Relaxed crystal structures

NaPt2Al (P63/mmc), relaxed in r2SCAN:
{"group": "P6_3/mmc", "cell": {"a": 4.248, "c": 8.833}, "sites": [["Al", "2a", 0, 0, 0], ["Na", "2c", "1/3", "2/3", 0.25], ["Pt", "4f", "1/3", "2/3", 0.5811]]}

CaPt2Al (P63/mmc), relaxed in r2SCAN:
{"group": "P6_3/mmc", "cell": {"a": 4.288, "c": 9.689}, "sites": [["Al", "2a", 0, 0, 0], ["Ca", "2c", "1/3", "2/3", 0.25], ["Pt", "4f", "1/3", "2/3", 0.5692]]}

CaPt2Al (R-3m), relaxed in r2SCAN:
{"group": "R-3m", "cell": {"a": 4.311, "c": 14.96}, "sites": [["Al", "3a", 0, 0, 0], ["Ca", "3b", 0, 0, 0.5], ["Pt", "6c", 0, 0, 0.2945]]}

NaAu2Al (P63/mmc), relaxed in r2SCAN:
{"group": "P6_3/mmc", "cell": {"a": 4.425, "c": 9.028}, "sites": [["Al", "2a", 0, 0, 0], ["Na", "2c", "1/3", "2/3", 0.25], ["Au", "4f", "1/3", "2/3", 0.5806]]}

YPt2Al (R-3m), relaxed in r2SCAN:
{"group": "R-3m", "cell": {"a": 4.326, "c": 14.125}, "sites": [["Al", "3a", 0, 0, 0], ["Y", "3b", 0, 0, 0.5], ["Pt", "6c", 0, 0, 0.2874]]}

YPt2Al (P63/mmc), relaxed in r2SCAN:
{"group": "P6_3/mmc", "cell": {"a": 4.329, "c": 18.585}, "sites": [["Y", "2a", 0, 0, 0], ["Y", "2d", "1/3", "2/3", 0.75], ["Al", "4f", "1/3", "2/3", 0.1227], ["Pt", "4e", 0, 0, 0.1653], ["Pt", "4f", "1/3", "2/3", 0.5909]]}

CaAu2Al (P63/mmc), relaxed in r2SCAN:
{"group": "P6_3/mmc", "cell": {"a": 4.455, "c": 9.698}, "sites": [["Al", "2a", 0, 0, 0], ["Ca", "2c", "1/3", "2/3", 0.25], ["Au", "4f", "1/3", "2/3", 0.5717]]}

CaAu2Al (R-3m), relaxed in r2SCAN:
{"group": "R-3m", "cell": {"a": 4.452, "c": 15.15}, "sites": [["Al", "3a", 0, 0, 0], ["Ca", "3b", 0, 0, 0.5], ["Au", "6c", 0, 0, 0.2925]]}

CaAu2Al (P63/mmc), relaxed in r2SCAN:
{"group": "P6_3/mmc", "cell": {"a": 4.463, "c": 19.645}, "sites": [["Ca", "2a", 0, 0, 0], ["Ca", "2d", "1/3", "2/3", 0.75], ["Al", "4f", "1/3", "2/3", 0.1222], ["Au", "4e", 0, 0, 0.1605], ["Au", "4f", "1/3", "2/3", 0.5941]]}
